Relaxed structures: I4/mmm In(101) on Pm-3m YPt3(100)

5 cells of In(101) on 3 of YPt3(100), with [10-1] along [011]; the film is strained by +4.9% and +0.3% in the plane and −4.2% along its normal. The learned potential PET-MAD placed the film on the substrate, for up to three pairs of terminations. DFT then relaxed up to 6 Å on each side of the interface, with the rest of the substrate held and the rest of the film rigid, and the same atoms of each slab alone.

The interface (In25Pt27Y9), relaxed in r2SCAN+rVV10:
61
Lattice="4.0882 4.0882 0 -8.1764 4.0882 0 0 0 35.84" pbc="T T F"
Y -0.002 0.001 6.609
Y -4.09 4.089 6.609
Y -0.002 4.089 6.609
Pt -2.047 2.045 6.917
Pt 2.041 2.045 6.917
Pt -2.047 6.133 6.917
Pt -4.088 2.045 8.802
Pt 0 2.045 8.802
Pt -6.133 4.091 8.8
Pt -2.045 4.091 8.8
Pt 2.043 4.091 8.8
Pt -4.088 6.134 8.802
Y 0 0 10.861
Pt -2.043 2.046 10.884
Pt 2.045 2.046 10.884
Y -4.088 4.088 10.861
Y 0 4.088 10.861
Pt -2.044 6.135 10.884
Pt 0.002 2.048 12.899
Pt -4.092 2.057 12.908
Pt -6.122 4.086 12.909
Pt -2.051 4.1 12.91
Pt 2.046 4.093 12.898
Pt -4.08 6.127 12.909
Y 0.005 0.004 14.912
Pt -2.048 2.061 14.941
Y 0.001 4.099 14.913
Pt -6.121 6.129 14.942
Y -4.085 4.094 14.963
Pt -2.039 6.141 14.996
Pt 0 2.059 16.939
Pt 2.051 4.098 16.939
Pt -6.173 4.117 17.042
Pt -1.999 4.08 17.042
Pt 0.033 6.1 17.041
Pt -4.105 6.179 17.038
In -4.101 4.092 18.822
In -1.837 1.85 18.865
In 1.837 2.257 18.863
In -0.785 4.892 19.286
In -3.314 7.403 19.283
In -0.147 0.976 21.502
In -2.574 3.264 21.556
In 0.976 3.95 21.572
In -4.908 5.617 21.576
In -1.64 6.503 21.694
In -0.248 2.383 24.234
In 3.022 3.201 24.234
In -5.972 4.018 24.234
In -2.701 4.836 24.234
In 0.569 5.654 24.234
In -1.599 1.023 26.761
In 1.672 1.841 26.761
In -4.052 3.476 26.761
In -0.781 4.294 26.761
In -3.234 6.747 26.761
In 0.313 0.483 29.399
In -2.14 2.936 29.399
In 1.13 3.754 29.399
In -4.593 5.389 29.399
In -1.323 6.207 29.399

The strained slab of I4/mmm In(101) alone (In25), relaxed in r2SCAN+rVV10:
25
Lattice="4.0882 4.0882 0 -8.1764 4.0882 0 0 0 24" pbc="T T F"
In -1.867 1.375 6.825
In 1.401 2.189 6.824
In -4.321 3.825 6.826
In -1.046 4.644 6.824
In -3.504 7.094 6.823
In -0.009 0.785 9.449
In -2.462 3.24 9.45
In -1.644 6.508 9.45
In 0.81 4.056 9.45
In -4.916 5.693 9.45
In -0.534 2.662 11.996
In 2.737 3.48 11.996
In -6.257 4.297 11.996
In -2.987 5.115 11.996
In 0.284 5.932 11.996
In -1.884 1.302 14.522
In 1.387 2.12 14.522
In -4.337 3.755 14.522
In -1.066 4.573 14.522
In -3.519 7.026 14.522
In 0.027 0.762 17.16
In -2.426 3.215 17.16
In 0.845 4.033 17.16
In -4.879 5.668 17.16
In -1.608 6.486 17.16

The interface (In25Pt27Y9), relaxed in r2SCAN+rVV10:
61
Lattice="4.0882 4.0882 0 -8.1764 4.0882 0 0 0 35.84" pbc="T T F"
Pt -4.09 2.045 6.518
Pt -0.002 2.045 6.518
Pt -6.133 4.087 6.518
Pt -2.045 4.087 6.518
Pt 2.044 4.087 6.518
Pt -4.09 6.133 6.518
Y 0.001 0 8.469
Pt -2.045 2.044 8.49
Pt 2.043 2.044 8.49
Y -4.088 4.088 8.469
Y 0.001 4.088 8.469
Pt -2.045 6.133 8.49
Pt -4.089 2.044 10.52
Pt -0.001 2.044 10.52
Pt -6.133 4.086 10.52
Pt -2.045 4.086 10.52
Pt 2.043 4.086 10.52
Pt -4.089 6.132 10.52
Pt -2.044 2.043 12.544
Y -4.093 4.094 12.54
Y 0.007 4.094 12.543
Y -4.083 8.172 12.54
Pt 2.048 2.049 12.551
Pt -2.038 6.135 12.552
Pt -0.004 2.027 14.579
Pt -4.087 2.054 14.614
Pt -6.115 4.111 14.608
Pt -2.058 4.084 14.569
Pt 2.055 4.088 14.605
Pt -4.064 6.152 14.617
Y -0.051 4.03 16.516
Y 0.024 0.049 16.606
Pt 2.075 2.077 16.637
Y -4.038 4.119 16.598
Pt -2.003 6.166 16.637
Pt -2.092 1.998 16.678
In -0.267 6.06 18.949
In 1.958 3.825 18.958
In -3.374 6.051 19.049
In -6.198 4.804 19.06
In -1.305 2.875 19.179
In -4.239 7.404 21.625
In -2.69 1.547 21.699
In 0.718 2.345 21.652
In -4.893 4.007 21.713
In -1.801 4.897 21.659
In -0.476 0.728 24.369
In -2.929 3.181 24.369
In 0.342 3.999 24.369
In -5.381 5.634 24.369
In -2.111 6.452 24.369
In -1.008 2.639 26.896
In 2.262 3.456 26.896
In -6.732 4.274 26.896
In -3.461 5.092 26.896
In -0.191 5.91 26.896
In -2.368 1.281 29.534
In 0.903 2.099 29.534
In -4.821 3.734 29.534
In -1.55 4.552 29.534
In -4.003 7.005 29.534
